Crystal record: NaGaGeSe3S (P1)

This crystal was modelled from NaGaGeS4 (I-4; itself a constructed crystal) by replacing 75% of the S by Se in an ordered pattern.

Method
r2SCAN: meta-GGA DFT (our DFT code), gave the structure
HSE06: hybrid DFT (VASP), relaxed for itself
PBEsol: plane-wave DFT (our DFT code), relaxed for itself

Computing times, on virtual CPUs of a shared AMD EPYC server
Method | k-points | One run
r2SCAN (our DFT code) | 6×6×6 | 3.4 min on 1 CPU
PBEsol (our DFT code) | 6×6×6 | 2.2 min on 1 CPU
B3LYP (our DFT code) | 3×3×3 | 1.7 min on 1 CPU
HSE06 (VASP) | 3×3×3 | not given
One run is the wall time to compute the 7-atom cell from scratch, at fixed geometry with those k-points, plus any analysis of its bands, orbitals and charges, which differs between methods. Semilocal runs correct the energies, forces and stresses of B3LYP (our DFT code) and HSE06 (VASP) for a coarse k-mesh, and a single run's time leaves them out.

The formation energy's elemental references include the S8 molecule. The HSE06 k-mesh is coarse, which can put its gap about 0.05 eV off.

Structure
The crystal is triclinic, P1 (No. 1), with a = 6.302 Å, b = 6.343 Å, c = 6.447 Å, α = 91.3°, β = 119.0°, γ = 117.8°. Its sites are Na (0.985, 0.960, 0.028); Se (0.569, 0.169, 0.437), (0.966, 0.405, 0.113), (0.042, 0.892, 0.609); S (0.431, 0.560, 0.815); Ga (0.008, 0.507, 0.500); Ge (0.499, 0.257, 0.750). Na has 1 S at 2.73 and 3 Se at 2.85 to 2.94 Å; Ga has 1 S at 2.28 and 3 Se at 2.40 to 2.41 Å; Ge has 1 S at 2.23 and 3 Se at 2.36 to 2.38 Å.

Stability
At 0 K, r2SCAN finds no imaginary vibration at the zone centre.

Properties
Property | r2SCAN | HSE06 | PBEsol
Band gap (eV) | 2.59 | 3.20 | 2.06
Formation energy (eV/atom) | −0.749 | −0.722 | −0.604
Volume per atom (Å³) | 26.96 | 27.38 | 26.41
Mean static permittivity | 8.3 | n/a | 9.1
Bulk modulus (GPa) | n/a | n/a | 22
Harmonic-mean electron mass (m_e) | 0.401 | n/a | 0.327

In r2SCAN the gap is direct; the valence edge is mainly Se p.